Relaxed structures: P63/mmc Tl(10-11) on P-6m2 WC(10-11)

3 cells of Tl(10-11) on 6 of WC(10-11), with [01-1-1] along [11-2-3]; the film is strained by +3.4% and −3.5% in the plane and +0.6% along its normal. The learned potential PET-MAD placed the film on the substrate, for up to three pairs of terminations. DFT then relaxed up to 6 Å on each side of the interface, with the rest of the substrate held and the rest of the film rigid, and the same atoms of each slab alone.

The interface (C42Tl30W42), relaxed in r2SCAN+rVV10:
114
Lattice="-2.9049 7.5774 0 -7.2623 -3.7887 0 0 0 38.4" pbc="T T F"
C -7.265 -0.844 6.689
C -4.36 -0.844 6.689
C -8.717 2.945 6.689
C -5.812 2.945 6.689
C -2.908 2.945 6.689
C -4.36 6.734 6.689
W -5.808 -2.392 6.975
W -7.26 1.397 6.975
W -4.355 1.397 6.975
W -1.45 1.397 6.975
W -5.808 5.185 6.975
W -2.903 5.185 6.975
C -7.263 -2.931 8.531
C -8.715 0.858 8.531
C -5.81 0.858 8.531
C -2.905 0.858 8.531
C -7.263 4.646 8.531
C -4.358 4.646 8.531
W -7.263 -0.765 8.824
W -4.358 -0.765 8.824
W -8.716 3.023 8.824
W -5.811 3.023 8.824
W -2.906 3.023 8.824
W -4.358 6.812 8.824
C -5.811 -1.276 10.427
C -2.906 -1.276 10.427
C -7.264 2.513 10.427
C -4.359 2.513 10.427
C -1.454 2.513 10.427
C -2.906 6.301 10.427
W -7.262 -2.887 10.731
W -8.715 0.901 10.731
W -5.81 0.901 10.731
W -2.905 0.901 10.731
W -7.262 4.69 10.731
W -4.357 4.69 10.731
C -7.262 0.393 12.31
C -4.357 0.393 12.31
C -1.453 0.393 12.31
C -8.715 4.182 12.31
C -5.81 4.182 12.31
C -2.905 4.182 12.31
W -5.81 -1.223 12.623
W -2.905 -1.223 12.623
W -7.262 2.566 12.623
W -4.357 2.566 12.623
W -1.453 2.566 12.623
W -2.905 6.355 12.623
C -7.261 -1.729 14.195
C -4.357 -1.727 14.194
C -8.714 2.06 14.195
C -5.81 2.062 14.193
C -2.905 2.06 14.194
C -4.356 5.852 14.196
W -7.261 0.447 14.499
W -4.357 0.448 14.498
W -1.452 0.446 14.498
W -8.712 4.236 14.499
W -5.81 4.237 14.498
W -2.906 4.234 14.498
C -2.906 -0.052 16.083
C -5.809 -0.05 16.087
C -7.261 3.741 16.078
C -4.359 3.736 16.081
C -1.452 3.732 16.089
C -2.903 7.52 16.087
W -7.257 -1.682 16.393
W -4.355 -1.674 16.397
W -8.714 2.103 16.393
W -5.808 2.11 16.392
W -2.906 2.107 16.393
W -4.356 5.896 16.395
C -5.805 -2.172 17.937
C -7.265 1.612 17.931
C -4.358 1.624 17.927
C -1.44 1.603 17.927
C -5.807 5.421 17.924
C -2.899 5.393 17.925
W -5.827 0.019 18.205
W -2.884 0.012 18.208
W -10.134 3.78 18.201
W -7.28 3.803 18.201
W -4.374 3.796 18.21
W -1.448 3.773 18.212
Tl -8.272 1.974 20.464
Tl -7.132 -1.548 20.563
Tl -4.197 6.691 20.65
Tl -3.037 2.982 20.712
Tl -4.379 -0.08 20.781
Tl -6.092 4.204 20.868
Tl -9.227 3.664 22.924
Tl -2.309 0.961 23.138
Tl -5.645 1.986 23.05
Tl -8.234 0.14 23.446
Tl -4.251 5.073 23.501
Tl -4.748 -1.254 23.649
Tl -7.191 -2.424 25.704
Tl -3.317 2.627 25.704
Tl -6.707 3.89 25.704
Tl -2.602 -0.595 26.227
Tl -5.991 0.667 26.227
Tl -9.38 1.93 26.227
Tl -5.063 -1.907 28.341
Tl -8.452 -0.644 28.341
Tl -4.579 4.408 28.341
Tl -0.461 -0.091 28.878
Tl -3.85 1.171 28.878
Tl -7.239 2.434 28.878
Tl -2.92 -1.393 31.028
Tl -6.309 -0.131 31.028
Tl -2.436 4.921 31.028
Tl -1.723 1.631 31.562
Tl -5.112 2.894 31.562
Tl -8.501 4.157 31.562

The strained slab of P63/mmc Tl(10-11) alone (Tl30), relaxed in r2SCAN+rVV10:
30
Lattice="-2.9049 7.5774 0 -7.2623 -3.7887 0 0 0 25.6" pbc="T T F"
Tl -4.279 0.097 7.164
Tl -7.668 1.36 7.164
Tl -3.795 6.412 7.164
Tl -6.875 -1.762 8.047
Tl -3.002 3.289 8.047
Tl -6.391 4.552 8.047
Tl -2.136 0.541 9.804
Tl -5.526 1.804 9.804
Tl -8.915 3.067 9.804
Tl -4.779 -1.391 10.587
Tl -8.168 -0.128 10.587
Tl -4.295 4.924 10.587
Tl -7.173 -2.565 12.533
Tl -3.3 2.486 12.533
Tl -6.689 3.749 12.533
Tl -2.584 -0.737 13.055
Tl -5.973 0.526 13.055
Tl -9.362 1.789 13.055
Tl -5.046 -2.048 15.17
Tl -1.172 3.004 15.17
Tl -4.561 4.267 15.17
Tl -3.832 1.03 15.707
Tl -7.221 2.293 15.707
Tl -3.348 7.345 15.707
Tl -6.291 -0.272 17.857
Tl -2.418 4.78 17.857
Tl -5.807 6.043 17.857
Tl -1.706 1.49 18.391
Tl -5.095 2.753 18.391
Tl -8.484 4.016 18.391
